Relaxed surfaces of SnInV6 (Pm-3)

Miller indices refer to the conventional cell with roughly a = 5.0 Å. A slab's termination, or an adsorbate's site, needn't be the most stable one. Unless it was free, the lattice is the bulk crystal's, which may come from another functional.

A (100) slab (6 In, 6 Sn and 36 V atoms, net moment 0.7 μB), relaxed in r2SCAN with the first 18 atoms held:
48
Lattice="7.0958 0 0 0 7.1475 0 0 0 29.6666" pbc="T T F"
V 1.679 1.743 12.316
V 5.227 5.316 12.316
V 6.127 2.654 13.543
V 2.579 6.228 13.543
Sn 6.992 0 13.571
V 4.309 0.92 13.599
Sn 3.444 3.574 13.571
V 0.761 4.494 13.599
V 1.661 1.831 14.827
V 5.209 5.405 14.827
In 3.418 0 16.089
V 6.101 0.911 16.055
V 4.283 2.663 16.123
In 6.966 3.574 16.089
V 2.554 4.485 16.055
V 0.735 6.236 16.123
V 1.627 1.743 17.351
V 5.175 5.316 17.351
V 1.779 1.623 7.444
Sn 3.609 3.604 8.277
Sn 6.945 6.991 8.289
V 4.3 0.92 8.686
V 6.247 2.537 8.708
V 0.874 4.389 8.663
V 2.599 6.229 8.687
V 1.689 1.814 9.744
V 5.215 5.389 9.741
V 6.176 0.914 10.955
V 4.342 2.676 11.041
V 2.63 4.485 10.957
In 3.483 0.003 11.119
In 7.021 3.594 11.109
V 0.784 6.252 11.053
Sn 6.931 0.008 18.548
Sn 3.383 3.576 18.54
V 6.082 2.661 18.609
V 2.514 6.241 18.623
V 4.228 0.916 18.722
V 0.692 4.482 18.703
V 1.64 1.813 19.869
V 5.177 5.38 19.929
V 5.986 0.808 20.984
V 4.294 2.66 20.974
V 2.569 4.522 20.954
V 0.619 6.111 20.958
In 3.26 0.036 21.383
In 7.029 3.412 21.392
V 5.112 5.229 22.261

A (100) slab (3 In, 3 Sn and 18 V atoms, net moment 0.3 μB), relaxed in r2SCAN with the first 8 atoms held:
24
Lattice="5.0358 0 0 -0.0366 5.0357 0 0 0 28.439" pbc="T T F"
V 2.507 1.219 12.316
Sn 4.963 4.999 12.344
V 2.419 3.743 12.372
V 4.943 2.506 13.599
V 3.689 5.009 14.827
In 2.445 2.463 14.861
V 1.164 4.952 14.896
V 4.982 2.419 16.123
Sn -0.012 5.007 7.072
V 2.568 1.176 7.516
V 2.47 3.848 7.533
V 4.985 2.505 8.483
V 3.773 0.022 9.73
V 1.189 4.981 9.814
In 2.483 2.504 9.894
V 5.015 2.452 11.067
Sn 4.919 4.969 17.341
V 2.459 1.183 17.365
V 2.382 3.688 17.451
V 4.958 2.489 18.72
V 1.135 4.861 19.802
V 3.753 4.93 19.831
In 2.458 2.372 20.059
V 4.997 2.228 21.106

A (211) slab (6 In, 6 Sn and 36 V atoms), relaxed in r2SCAN:
48
Lattice="7.1475 0 0 0 8.7434 0 0 0 25.8284" pbc="T T F"
In 3.742 1.296 7.599
V 1.122 2.169 7.61
Sn 3.396 5.693 7.609
V 5.996 6.587 7.605
V 1.712 7.986 7.846
V 5.398 3.665 7.89
V 6.345 0.835 8.448
V 0.795 5.212 8.423
V 2.637 3.569 9.259
V 4.5 7.929 9.276
V 1.771 0.817 9.729
V 5.373 5.178 9.751
Sn 7.128 2.99 9.975
In 0.021 7.362 9.982
V 4.503 2.193 10.296
V 2.657 6.572 10.312
V 0.93 5.117 11.444
V 6.212 0.753 11.456
Sn 3.557 0.005 11.824
In 3.587 4.366 11.819
V 1.845 2.202 11.924
V 5.3 6.586 11.929
V 6.23 3.764 12.481
V 0.925 8.135 12.488
V 4.491 2.163 13.346
V 2.649 6.535 13.34
V 1.729 3.726 13.903
V 5.422 8.085 13.899
In 7.134 1.562 14.009
Sn 0.017 5.922 14.005
V 2.644 0.81 14.383
V 4.509 5.175 14.372
V 6.218 3.735 15.533
V 0.917 8.1 15.516
In 3.553 7.309 15.846
Sn 3.594 2.937 15.853
V 5.349 0.748 16.078
V 1.804 5.111 16.098
V 0.937 2.358 16.569
V 6.223 6.742 16.552
V 2.779 0.716 17.405
V 4.376 5.092 17.379
V 5.327 2.263 17.935
V 1.861 6.683 17.98
Sn 0.178 0.235 18.221
V 2.452 3.757 18.218
In 6.98 4.631 18.229
V 4.727 8.086 18.223

A (210) slab (10 In, 10 Sn and 60 V atoms), relaxed in r2SCAN with the first 22 atoms held:
80
Lattice="5.0358 0 0 0.0731 22.586 0 0 0 25.787" pbc="T T F"
V 5.055 9.033 11.18
V 5.092 20.326 11.18
Sn 4.999 2.278 11.771
Sn 5.036 13.571 11.771
V 4.98 6.816 12.361
V 5.017 18.109 12.361
V 3.725 0.068 12.903
V 2.507 2.872 12.878
In 2.481 5.671 12.894
V 2.456 8.471 12.909
V 1.238 11.274 12.884
V 3.762 11.361 12.903
V 2.543 14.165 12.878
In 2.518 16.964 12.894
V 2.493 19.764 12.909
V 1.274 22.567 12.884
V 5.018 4.526 13.426
V 5.055 15.819 13.426
Sn 4.999 9.064 14.016
Sn 5.036 20.357 14.016
V 4.943 2.309 14.607
V 4.98 13.602 14.607
Sn 0.084 22.492 7.262
In 2.527 3.276 8.146
In 2.555 14.517 8.071
V 5.011 4.478 8.174
V 5.052 15.716 8.191
V 2.518 0.455 8.389
V 2.452 6.141 8.476
V 3.626 9.073 8.528
V 2.556 11.737 8.468
V 2.464 17.361 8.516
V 3.774 20.446 8.52
V 1.232 9.128 8.618
V 1.269 20.348 8.632
V 5.042 2.205 8.956
V 5.074 13.51 8.982
Sn 4.989 6.833 9.482
Sn 4.991 18.104 9.459
V 4.986 0.028 10.127
V 4.995 11.339 10.074
V 1.222 4.477 10.52
V 1.249 15.752 10.497
V 2.459 1.694 10.609
V 3.776 4.539 10.611
V 2.499 7.401 10.611
V 2.492 12.972 10.606
V 3.776 15.812 10.589
V 2.514 18.684 10.608
In 2.564 21.506 10.732
In 2.517 10.205 10.754
In 2.445 1.137 15.033
In 2.472 12.422 15.055
V 2.464 3.941 15.176
V 1.186 6.804 15.176
V 2.504 9.648 15.178
V 2.522 15.245 15.179
V 1.26 18.116 15.198
V 2.544 20.957 15.18
V 3.741 6.865 15.267
V 3.787 18.176 15.29
V 5.004 0.003 15.713
V 5.013 11.315 15.66
Sn 5.01 4.509 16.305
Sn 5.08 15.825 16.328
V 4.957 9.137 16.831
V 4.997 20.418 16.805
V 3.731 2.214 17.169
V 3.768 13.58 17.154
V 1.337 2.269 17.259
V 2.511 5.201 17.311
V 1.262 13.483 17.267
V 2.572 16.567 17.271
V 2.48 22.191 17.319
V 2.445 10.887 17.398
V 4.987 6.864 17.614
In 2.435 8.066 17.641
V 5.019 18.212 17.596
In 2.481 19.411 17.716
Sn 4.953 11.436 18.525

A (201) slab (10 In, 10 Sn and 60 V atoms), relaxed in r2SCAN with the first 22 atoms held:
80
Lattice="5.0358 0 0 -0.0731 22.586 0 0 0 25.787" pbc="T T F"
V 2.47 3.366 11.183
V 2.433 14.659 11.183
In 2.408 10.129 11.771
In 2.372 21.422 11.771
V 2.383 5.6 12.359
V 2.346 16.893 12.359
V 1.164 1.049 12.911
V 3.689 1.131 12.876
V 4.907 3.945 12.906
Sn 4.926 6.736 12.894
V 4.945 9.528 12.881
V 1.128 12.342 12.911
V 3.652 12.424 12.876
V 4.87 15.238 12.906
Sn 4.89 18.029 12.894
V 4.909 20.821 12.881
V 2.433 7.873 13.428
V 2.397 19.166 13.428
In 2.408 3.344 14.016
In 2.372 14.637 14.016
V 2.346 10.107 14.604
V 2.31 21.4 14.604
In 2.48 1.188 7.221
Sn 4.947 9.155 8.1
V 2.411 7.98 8.205
V 2.41 19.224 8.171
Sn 4.951 20.389 8.17
V 5.028 0.614 8.437
V 4.862 17.54 8.437
V 1.13 3.264 8.507
V 4.875 6.309 8.469
V 4.876 11.947 8.465
V 1.054 14.565 8.543
V 3.671 3.344 8.611
V 3.705 14.618 8.597
V 2.435 21.515 8.949
V 2.431 10.233 8.971
In 2.362 5.594 9.467
In 2.349 16.87 9.474
V 2.415 1.09 10.126
V 2.375 12.372 10.087
V 3.665 7.947 10.511
V 3.638 19.221 10.532
V 4.912 5.043 10.605
V 1.143 7.895 10.602
V 4.902 10.726 10.602
V 4.888 16.311 10.589
V 1.136 19.165 10.618
V 4.878 21.998 10.607
Sn 4.968 2.203 10.728
Sn 4.934 13.493 10.754
Sn 4.845 22.565 15.032
Sn 4.884 11.271 15.059
V 4.95 2.746 15.184
V 3.674 5.579 15.185
V 4.938 8.429 15.18
V 4.902 14.062 15.18
V 3.607 16.895 15.169
V 4.891 19.748 15.198
V 1.152 5.526 15.276
V 1.106 16.838 15.255
V 2.441 1.101 15.699
V 2.403 12.383 15.66
In 2.453 7.88 16.321
In 2.393 19.189 16.312
V 2.384 3.239 16.816
V 2.307 14.545 16.837
V 1.148 10.132 17.175
V 1.037 21.441 17.19
V 3.688 21.494 17.243
V 4.976 1.525 17.322
V 4.976 7.162 17.316
V 3.686 10.211 17.281
V 4.822 12.863 17.348
V 4.916 18.521 17.352
V 2.404 5.493 17.581
Sn 4.827 15.672 17.616
V 2.333 16.838 17.619
Sn 4.904 4.317 17.686
In 2.337 12.287 18.566
